Relaxed structures: Fm-3m LiF(100) on Pnma CaSnO3(010)

4 cells of LiF(100) on 1 of CaSnO3(010), with [01-1] along [001]; the film is strained by +1.3% and −1.8% in the plane and +0.4% along its normal. The learned potential PET-MAD placed the film on the substrate, for up to three pairs of terminations. DFT then relaxed up to 6 Å on each side of the interface, with the rest of the substrate held and the rest of the film rigid, and the same atoms of each slab alone.

The interface (10 Ca, 36 F, 36 Li, 30 O and 10 Sn atoms), relaxed in r2SCAN+rVV10:
122
Lattice="5.5101 0 0 0 5.6828 0 0 0 50.4" pbc="T T F"
O 3.226 2.615 7.114
O 5.038 5.455 7.116
Ca 2.883 0.353 7.304
Ca 5.385 3.196 7.304
O 1.038 1.751 8.68
O 1.718 4.591 8.681
Sn 0.018 0.011 9.072
Sn 2.738 2.852 9.071
O 3.804 1.102 9.493
O 4.463 3.944 9.493
O 0.571 0.222 11.047
O 2.184 3.063 11.047
Ca 5.439 2.531 11.06
Ca 2.826 5.372 11.06
O 3.842 1.141 12.589
O 4.423 3.982 12.589
Sn 0 0 13.015
Sn 2.755 2.841 13.015
O 1.087 1.7 13.44
O 1.668 4.542 13.44
Ca 2.678 0.306 14.986
O 3.325 2.624 14.986
Ca 0.077 3.147 14.986
O 4.94 5.465 14.986
O 1.087 1.7 16.532
O 1.668 4.542 16.532
Sn 0 0 16.957
Sn 2.755 2.841 16.957
O 3.842 1.141 17.383
O 4.423 3.982 17.383
O 0.57 0.218 18.929
Ca 5.433 2.535 18.929
O 2.185 3.059 18.929
Ca 2.832 5.377 18.929
O 4.41 3.988 20.45
O 3.855 1.147 20.45
Sn 2.753 2.83 20.889
Sn 0.001 5.671 20.888
O 1.095 1.68 21.362
O 1.659 4.522 21.362
O 3.331 2.623 22.843
O 4.934 5.465 22.842
Ca 2.659 0.272 22.942
Ca 0.096 3.113 22.941
O 1.2 1.598 24.499
O 1.553 4.44 24.499
Sn 5.444 0.025 24.791
Sn 2.82 2.867 24.791
O 3.876 1.192 25.195
O 4.389 4.031 25.196
F 2.661 2.81 27.047
F 0.093 5.652 27.048
Li 4.081 1.328 27.134
Li 4.181 4.17 27.135
Li 1.378 1.375 27.342
Li 1.376 4.216 27.341
F 0.015 2.755 27.422
F 2.74 5.596 27.422
F 1.382 1.355 29.314
F 4.126 1.352 29.302
Li 5.49 2.769 29.285
F 1.373 4.196 29.314
F 4.138 4.194 29.302
Li 2.772 5.61 29.286
Li 2.767 2.78 29.366
Li 5.495 5.622 29.365
Li 1.377 1.353 31.307
Li 4.13 1.353 31.308
F 2.756 2.775 31.31
F 5.508 2.773 31.312
Li 1.374 4.195 31.307
Li 4.133 4.194 31.308
F 2.756 5.614 31.311
F 5.508 5.617 31.31
F 1.377 1.353 33.302
F 4.132 1.353 33.302
Li 2.754 2.773 33.302
Li 5.509 2.773 33.302
F 1.377 4.194 33.302
F 4.132 4.194 33.302
Li 2.754 5.615 33.302
Li 5.509 5.615 33.302
Li 1.377 1.353 35.292
Li 4.132 1.353 35.292
F 2.754 2.773 35.292
F 5.509 2.773 35.292
Li 1.377 4.194 35.292
Li 4.132 4.194 35.292
F 2.754 5.615 35.292
F 5.509 5.615 35.292
F 1.377 1.353 37.283
F 4.132 1.353 37.283
Li 2.754 2.773 37.283
Li 5.509 2.773 37.283
F 1.377 4.194 37.283
F 4.132 4.194 37.283
Li 2.754 5.615 37.283
Li 5.509 5.615 37.283
Li 1.377 1.353 39.273
Li 4.132 1.353 39.273
F 2.754 2.773 39.273
F 5.509 2.773 39.273
Li 1.377 4.194 39.273
Li 4.132 4.194 39.273
F 2.754 5.615 39.273
F 5.509 5.615 39.273
F 1.38 1.352 41.266
F 4.135 1.352 41.266
Li 0.004 2.775 41.275
Li 2.759 2.775 41.275
F 1.38 4.194 41.266
F 4.135 4.194 41.266
Li 0.004 5.616 41.275
Li 2.759 5.616 41.275
Li 1.379 1.351 43.213
Li 4.134 1.351 43.213
Li 1.379 4.192 43.213
Li 4.134 4.192 43.213
F 0.004 2.773 43.296
F 2.759 2.773 43.296
F 0.004 5.614 43.296
F 2.759 5.614 43.296

The strained slab of Fm-3m LiF(100) alone (36 F and 36 Li atoms), relaxed in r2SCAN+rVV10:
72
Lattice="5.5101 0 0 0 5.6828 0 0 0 30.24" pbc="T T F"
F 0 2.769 7.132
F 2.756 2.769 7.133
F 0.001 5.61 7.132
F 2.756 5.61 7.132
Li 1.377 1.346 7.192
Li 4.131 1.348 7.191
Li 1.378 4.189 7.191
Li 4.132 4.189 7.193
F 1.378 1.348 9.147
F 4.133 1.348 9.147
Li 2.754 2.769 9.135
Li 5.51 2.768 9.134
F 1.377 4.19 9.147
F 4.133 4.19 9.147
Li 2.754 5.611 9.137
Li 5.508 5.61 9.134
Li 1.375 1.348 11.138
Li 4.131 1.349 11.138
F 2.754 2.769 11.137
F 5.509 2.769 11.138
Li 1.374 4.191 11.137
Li 4.13 4.189 11.138
F -0.001 5.611 11.138
F 2.754 5.611 11.137
F 1.376 1.349 13.131
F 4.131 1.349 13.131
Li 2.753 2.77 13.131
Li 5.508 2.77 13.131
F 1.376 4.191 13.131
F 4.131 4.191 13.131
Li 2.753 5.611 13.131
Li 5.508 5.611 13.131
Li 1.376 1.349 15.121
Li 4.131 1.349 15.121
F 2.753 2.77 15.121
F 5.508 2.77 15.121
Li 1.376 4.191 15.121
Li 4.131 4.191 15.121
F 2.753 5.611 15.121
F 5.508 5.611 15.121
F 1.376 1.349 17.111
F 4.131 1.349 17.111
Li 2.753 2.77 17.111
Li 5.508 2.77 17.111
F 1.376 4.191 17.111
F 4.131 4.191 17.111
Li 2.753 5.611 17.111
Li 5.508 5.611 17.111
Li 1.376 1.349 19.102
Li 4.131 1.349 19.102
F 2.753 2.77 19.102
F 5.508 2.77 19.102
Li 1.376 4.191 19.102
Li 4.131 4.191 19.102
F 2.753 5.611 19.102
F 5.508 5.611 19.102
F 1.379 1.349 21.095
F 4.134 1.349 21.095
Li 0.003 2.772 21.104
Li 2.758 2.772 21.104
F 1.379 4.19 21.095
F 4.134 4.19 21.095
Li 0.003 5.613 21.104
Li 2.758 5.613 21.104
Li 1.378 1.347 23.042
Li 4.133 1.347 23.042
Li 1.378 4.189 23.042
Li 4.133 4.189 23.042
F 0.003 2.769 23.124
F 2.758 2.769 23.124
F 0.003 5.611 23.124
F 2.758 5.611 23.124

The interface (10 Ca, 36 F, 36 Li, 30 O and 10 Sn atoms), relaxed in r2SCAN+rVV10:
122
Lattice="5.5101 0 0 0 5.6828 0 0 0 50.4" pbc="T T F"
O 4.495 3.949 6.85
O 3.768 1.106 6.851
Sn 5.419 0.029 7.261
Sn 2.847 2.871 7.261
O 1.173 1.613 7.599
O 1.582 4.454 7.6
Ca 2.654 0.288 9.132
Ca 0.101 3.129 9.133
O 3.332 2.624 9.215
O 4.933 5.465 9.216
O 1.091 1.69 10.719
O 1.663 4.531 10.72
Sn 2.755 2.835 11.173
Sn 0 5.676 11.174
O 3.842 1.141 11.597
O 4.423 3.982 11.597
O 0.57 0.218 13.143
Ca 5.433 2.535 13.143
O 2.185 3.059 13.143
Ca 2.832 5.377 13.143
O 3.842 1.141 14.689
O 4.423 3.982 14.689
Sn 0 0 15.114
Sn 2.755 2.841 15.114
O 1.087 1.7 15.54
O 1.668 4.542 15.54
Ca 2.678 0.306 17.085
O 3.325 2.624 17.085
Ca 0.077 3.147 17.085
O 4.94 5.465 17.085
O 1.087 1.7 18.631
O 1.668 4.542 18.631
Sn 0 0 19.057
Sn 2.755 2.841 19.057
O 3.842 1.141 19.482
O 4.423 3.982 19.482
O 0.572 0.226 21.025
Ca 5.437 2.534 21.006
O 2.181 3.068 21.025
Ca 2.826 5.375 21.006
O 3.816 1.124 22.555
O 4.447 3.965 22.555
Sn 5.508 0.015 22.995
Sn 2.755 2.857 22.995
O 1.074 1.718 23.412
O 1.678 4.56 23.412
Ca 2.796 0.362 24.784
Ca 5.465 3.203 24.784
O 3.278 2.623 24.941
O 4.983 5.465 24.941
Li 2.689 2.732 26.719
Li 0.059 5.576 26.718
F 1.725 0.823 26.852
F 1.02 3.663 26.855
F 4.333 1.184 27.556
F 3.919 4.025 27.557
Li 5.236 2.748 27.724
Li 3.017 5.589 27.724
Li 4.159 1.221 29.54
Li 4.087 4.061 29.539
F 2.712 2.615 29.615
F 0.013 2.65 29.559
Li 1.369 4.05 29.649
F 0.025 5.457 29.616
F 2.724 5.491 29.558
Li 1.367 1.208 29.651
F 1.365 1.215 31.597
F 4.127 1.216 31.576
Li 2.751 2.632 31.573
Li 5.491 2.642 31.598
F 1.371 4.056 31.597
F 4.118 4.057 31.576
Li 2.752 5.482 31.598
Li 5.492 5.473 31.573
Li 1.367 1.218 33.58
Li 4.122 1.218 33.58
F 2.744 2.639 33.58
F 5.499 2.639 33.58
Li 1.367 4.06 33.58
Li 4.122 4.06 33.58
F 2.744 5.48 33.58
F 5.499 5.48 33.58
F 1.367 1.218 35.57
F 4.122 1.218 35.57
Li 2.744 2.639 35.57
Li 5.499 2.639 35.57
F 1.367 4.06 35.57
F 4.122 4.06 35.57
Li 2.744 5.48 35.57
Li 5.499 5.48 35.57
Li 1.367 1.218 37.561
Li 4.122 1.218 37.561
F 2.744 2.639 37.561
F 5.499 2.639 37.561
Li 1.367 4.06 37.561
Li 4.122 4.06 37.561
F 2.744 5.48 37.561
F 5.499 5.48 37.561
F 1.367 1.218 39.551
F 4.122 1.218 39.551
Li 2.744 2.639 39.551
Li 5.499 2.639 39.551
F 1.367 4.06 39.551
F 4.122 4.06 39.551
Li 2.744 5.48 39.551
Li 5.499 5.48 39.551
F 2.747 2.638 41.544
F 5.502 2.638 41.544
F 2.747 5.48 41.544
F 5.502 5.48 41.544
Li 1.371 1.22 41.553
Li 4.126 1.22 41.553
Li 1.371 4.061 41.553
Li 4.126 4.061 41.553
Li 2.747 2.637 43.491
Li 5.502 2.637 43.491
Li 2.747 5.478 43.491
Li 5.502 5.478 43.491
F 1.371 1.218 43.574
F 4.126 1.218 43.574
F 1.371 4.059 43.574
F 4.126 4.059 43.574
